Relaxed surfaces of W5Mo4 (I4/mmm)

Miller indices refer to the conventional cell with roughly a = 9.5 Å, c = 3.2 Å. A slab's termination, or an adsorbate's site, needn't be the most stable one. Unless it was free, the lattice is the bulk crystal's, which may come from another functional.

A (332) slab (28 Mo and 35 W atoms), relaxed in r2SCAN:
63
Lattice="8.2129 0 0 0 13.4149 0 0 0 22.4822" pbc="T T F"
Mo 3.717 2.222 7.547
Mo 6.493 2.228 7.543
W 0.974 6.707 7.541
Mo 3.717 11.193 7.547
Mo 6.493 11.187 7.543
W 1.004 2.23 7.577
W 3.706 6.707 7.561
W 6.459 6.707 7.562
W 1.004 11.185 7.577
W 2.746 0 8.642
W 5.485 0 8.648
W 0.01 4.479 8.646
Mo 2.742 4.474 8.634
Mo 5.489 4.47 8.639
W 0.01 8.936 8.646
Mo 2.742 8.941 8.634
Mo 5.489 8.945 8.639
W 0.008 0 8.661
Mo 1.8 2.238 9.933
Mo 4.53 2.235 9.918
W 7.269 2.237 9.933
W 1.798 6.707 9.936
W 4.529 6.707 9.936
W 7.273 6.707 9.944
Mo 1.8 11.177 9.933
Mo 4.53 11.18 9.918
W 7.269 11.178 9.933
W 0.911 0 11.248
W 3.655 0 11.234
W 6.39 0 11.241
Mo 0.911 4.47 11.245
Mo 3.655 4.47 11.237
W 6.39 4.469 11.241
Mo 0.911 8.945 11.245
Mo 3.655 8.945 11.237
W 6.39 8.946 11.241
Mo 2.767 2.238 12.549
W 5.511 2.237 12.549
W 0.037 6.707 12.546
W 2.769 6.707 12.547
W 5.506 6.707 12.538
Mo 2.767 11.177 12.549
W 5.511 11.178 12.549
Mo 0.037 2.235 12.564
Mo 0.037 11.18 12.564
W 1.82 0 13.84
W 4.558 0 13.821
W 7.295 0 13.835
Mo 1.824 4.474 13.848
W 4.557 4.479 13.836
Mo 7.29 4.47 13.843
Mo 1.824 8.941 13.848
W 4.557 8.936 13.836
Mo 7.29 8.945 13.843
Mo 0.849 2.222 14.935
W 3.562 2.23 14.905
Mo 6.287 2.228 14.94
W 0.861 6.707 14.921
W 3.592 6.707 14.941
W 6.321 6.707 14.92
Mo 0.849 11.193 14.935
W 3.562 11.185 14.905
Mo 6.287 11.187 14.94

A (332) slab with F added as an adsorbate (1 F, 28 Mo and 35 W atoms), relaxed in r2SCAN with the first 36 atoms held:
64
Lattice="8.2129 0 0 0 13.4149 0 0 0 22.4822" pbc="T T F"
W 1.004 2.23 6.327
Mo 3.717 2.222 6.297
Mo 6.493 2.228 6.293
W 0.974 6.707 6.291
W 3.706 6.707 6.311
W 6.459 6.707 6.312
W 1.004 11.185 6.327
Mo 3.717 11.193 6.297
Mo 6.493 11.187 6.293
W 0.008 0 7.411
W 2.746 0 7.392
W 5.485 0 7.398
W 0.01 4.479 7.396
Mo 2.742 4.474 7.384
Mo 5.489 4.47 7.389
W 0.01 8.936 7.396
Mo 2.742 8.941 7.384
Mo 5.489 8.945 7.389
Mo 1.8 2.238 8.683
Mo 4.53 2.235 8.668
W 7.269 2.237 8.683
W 1.798 6.707 8.686
W 4.529 6.707 8.686
W 7.273 6.707 8.694
Mo 1.8 11.177 8.683
Mo 4.53 11.18 8.668
W 7.269 11.178 8.683
W 0.911 0 9.998
W 3.655 0 9.984
W 6.39 0 9.991
Mo 0.911 4.47 9.995
Mo 3.655 4.47 9.987
W 6.39 4.469 9.991
Mo 0.911 8.945 9.995
Mo 3.655 8.945 9.987
W 6.39 8.946 9.991
Mo 0.037 2.235 11.313
Mo 2.772 2.235 11.295
W 5.515 2.239 11.3
W 0.017 6.707 11.281
W 2.759 6.707 11.311
W 5.503 6.707 11.284
Mo 0.037 11.18 11.313
Mo 2.772 11.18 11.295
W 5.515 11.176 11.3
W 1.826 0 12.589
W 4.564 0 12.57
W 7.296 0 12.589
Mo 1.82 4.473 12.571
W 4.552 4.498 12.593
Mo 7.301 4.493 12.589
Mo 1.82 8.942 12.571
W 4.552 8.917 12.593
Mo 7.301 8.922 12.589
Mo 0.851 2.226 13.675
W 3.567 2.23 13.65
Mo 6.294 2.236 13.687
W 0.86 6.707 13.749
W 3.617 6.707 13.738
W 6.354 6.707 13.666
Mo 0.851 11.189 13.675
W 3.567 11.185 13.65
Mo 6.294 11.179 13.687
F 2.264 6.707 15.322

A (332) slab with F added as an adsorbate (1 F, 28 Mo and 35 W atoms), relaxed in r2SCAN with the first 36 atoms held:
64
Lattice="8.2129 0 0 0 13.4149 0 0 0 22.4822" pbc="T T F"
W 1.004 2.23 6.327
Mo 3.717 2.222 6.297
Mo 6.493 2.228 6.293
W 0.974 6.707 6.291
W 3.706 6.707 6.311
W 6.459 6.707 6.312
W 1.004 11.185 6.327
Mo 3.717 11.193 6.297
Mo 6.493 11.187 6.293
W 0.008 0 7.411
W 2.746 0 7.392
W 5.485 0 7.398
W 0.01 4.479 7.396
Mo 2.742 4.474 7.384
Mo 5.489 4.47 7.389
W 0.01 8.936 7.396
Mo 2.742 8.941 7.384
Mo 5.489 8.945 7.389
Mo 1.8 2.238 8.683
Mo 4.53 2.235 8.668
W 7.269 2.237 8.683
W 1.798 6.707 8.686
W 4.529 6.707 8.686
W 7.273 6.707 8.694
Mo 1.8 11.177 8.683
Mo 4.53 11.18 8.668
W 7.269 11.178 8.683
W 0.911 0 9.998
W 3.655 0 9.984
W 6.39 0 9.991
Mo 0.911 4.47 9.995
Mo 3.655 4.47 9.987
W 6.39 4.469 9.991
Mo 0.911 8.945 9.995
Mo 3.655 8.945 9.987
W 6.39 8.946 9.991
Mo 0.04 2.238 11.313
Mo 2.773 2.237 11.3
W 5.51 2.238 11.297
W 0.041 6.705 11.295
W 2.775 6.709 11.297
W 5.508 6.707 11.286
Mo 0.024 11.178 11.325
Mo 2.768 11.177 11.294
W 5.487 11.178 11.275
Mo 1.83 4.475 12.598
W 4.559 4.479 12.591
Mo 7.296 4.47 12.592
Mo 7.291 8.944 12.569
Mo 1.819 8.962 12.603
W 4.57 8.959 12.583
W 1.815 13.393 12.596
W 4.568 13.396 12.568
W 7.291 13.412 12.562
Mo 0.851 2.224 13.679
W 3.569 2.221 13.654
Mo 6.296 2.226 13.682
W 0.866 6.707 13.667
W 3.6 6.719 13.688
W 6.327 6.71 13.663
Mo 0.853 11.189 13.74
W 3.599 11.187 13.653
Mo 6.306 11.193 13.767
F 7.731 11.157 15.334

A (332) slab with F added as an adsorbate (1 F, 28 Mo and 35 W atoms), relaxed in r2SCAN with the first 36 atoms held:
64
Lattice="8.2129 0 0 0 13.4149 0 0 0 22.4822" pbc="T T F"
W 1.004 2.23 6.327
Mo 3.717 2.222 6.297
Mo 6.493 2.228 6.293
W 0.974 6.707 6.291
W 3.706 6.707 6.311
W 6.459 6.707 6.312
W 1.004 11.185 6.327
Mo 3.717 11.193 6.297
Mo 6.493 11.187 6.293
W 0.008 0 7.411
W 2.746 0 7.392
W 5.485 0 7.398
W 0.01 4.479 7.396
Mo 2.742 4.474 7.384
Mo 5.489 4.47 7.389
W 0.01 8.936 7.396
Mo 2.742 8.941 7.384
Mo 5.489 8.945 7.389
Mo 1.8 2.238 8.683
Mo 4.53 2.235 8.668
W 7.269 2.237 8.683
W 1.798 6.707 8.686
W 4.529 6.707 8.686
W 7.273 6.707 8.694
Mo 1.8 11.177 8.683
Mo 4.53 11.18 8.668
W 7.269 11.178 8.683
W 0.911 0 9.998
W 3.655 0 9.984
W 6.39 0 9.991
Mo 0.911 4.47 9.995
Mo 3.655 4.47 9.987
W 6.39 4.469 9.991
Mo 0.911 8.945 9.995
Mo 3.655 8.945 9.987
W 6.39 8.946 9.991
Mo 0.042 2.233 11.319
Mo 2.77 2.237 11.297
W 5.515 2.24 11.296
W 0.042 6.71 11.299
W 2.771 6.708 11.294
W 5.51 6.705 11.285
Mo 0.037 11.178 11.312
Mo 2.747 11.175 11.27
W 5.501 11.178 11.308
Mo 1.826 4.475 12.602
W 4.564 4.479 12.587
Mo 7.295 4.47 12.594
W 4.553 8.942 12.565
Mo 1.838 8.971 12.597
Mo 7.283 8.967 12.596
W 1.835 13.386 12.587
W 4.558 13.411 12.552
W 7.29 13.392 12.588
W 3.57 2.224 13.648
Mo 0.854 2.212 13.681
Mo 6.292 2.227 13.685
W 0.867 6.719 13.669
W 3.598 6.715 13.682
W 6.325 6.711 13.665
Mo 0.89 11.189 13.685
Mo 6.304 11.191 13.732
W 3.586 11.191 13.75
F 4.871 11.182 15.343

A (332) slab with F added as an adsorbate (1 F, 28 Mo and 35 W atoms), relaxed in r2SCAN with the first 36 atoms held:
64
Lattice="8.2129 0 0 0 13.4149 0 0 0 22.4822" pbc="T T F"
W 1.004 2.23 6.327
Mo 3.717 2.222 6.297
Mo 6.493 2.228 6.293
W 0.974 6.707 6.291
W 3.706 6.707 6.311
W 6.459 6.707 6.312
W 1.004 11.185 6.327
Mo 3.717 11.193 6.297
Mo 6.493 11.187 6.293
W 0.008 0 7.411
W 2.746 0 7.392
W 5.485 0 7.398
W 0.01 4.479 7.396
Mo 2.742 4.474 7.384
Mo 5.489 4.47 7.389
W 0.01 8.936 7.396
Mo 2.742 8.941 7.384
Mo 5.489 8.945 7.389
Mo 1.8 2.238 8.683
Mo 4.53 2.235 8.668
W 7.269 2.237 8.683
W 1.798 6.707 8.686
W 4.529 6.707 8.686
W 7.273 6.707 8.694
Mo 1.8 11.177 8.683
Mo 4.53 11.18 8.668
W 7.269 11.178 8.683
W 0.911 0 9.998
W 3.655 0 9.984
W 6.39 0 9.991
Mo 0.911 4.47 9.995
Mo 3.655 4.47 9.987
W 6.39 4.469 9.991
Mo 0.911 8.945 9.995
Mo 3.655 8.945 9.987
W 6.39 8.946 9.991
W 2.754 6.708 11.246
Mo 0.043 2.239 11.317
Mo 2.775 2.241 11.298
W 5.514 2.237 11.298
W 0.032 6.708 11.287
W 5.486 6.707 11.305
Mo 0.043 11.176 11.317
Mo 2.775 11.174 11.298
W 5.514 11.178 11.299
W 1.824 0 12.591
W 4.566 0 12.571
W 7.3 0 12.586
Mo 1.853 4.502 12.579
W 4.551 4.501 12.599
Mo 7.291 4.473 12.591
Mo 1.854 8.912 12.579
W 4.552 8.913 12.599
Mo 7.291 8.942 12.591
W 0.885 6.707 13.64
Mo 0.858 2.225 13.676
W 3.572 2.23 13.652
Mo 6.29 2.23 13.689
W 6.37 6.707 13.663
Mo 0.858 11.19 13.676
W 3.571 11.184 13.652
Mo 6.291 11.184 13.688
W 3.629 6.707 13.878
F 3.717 6.704 15.758
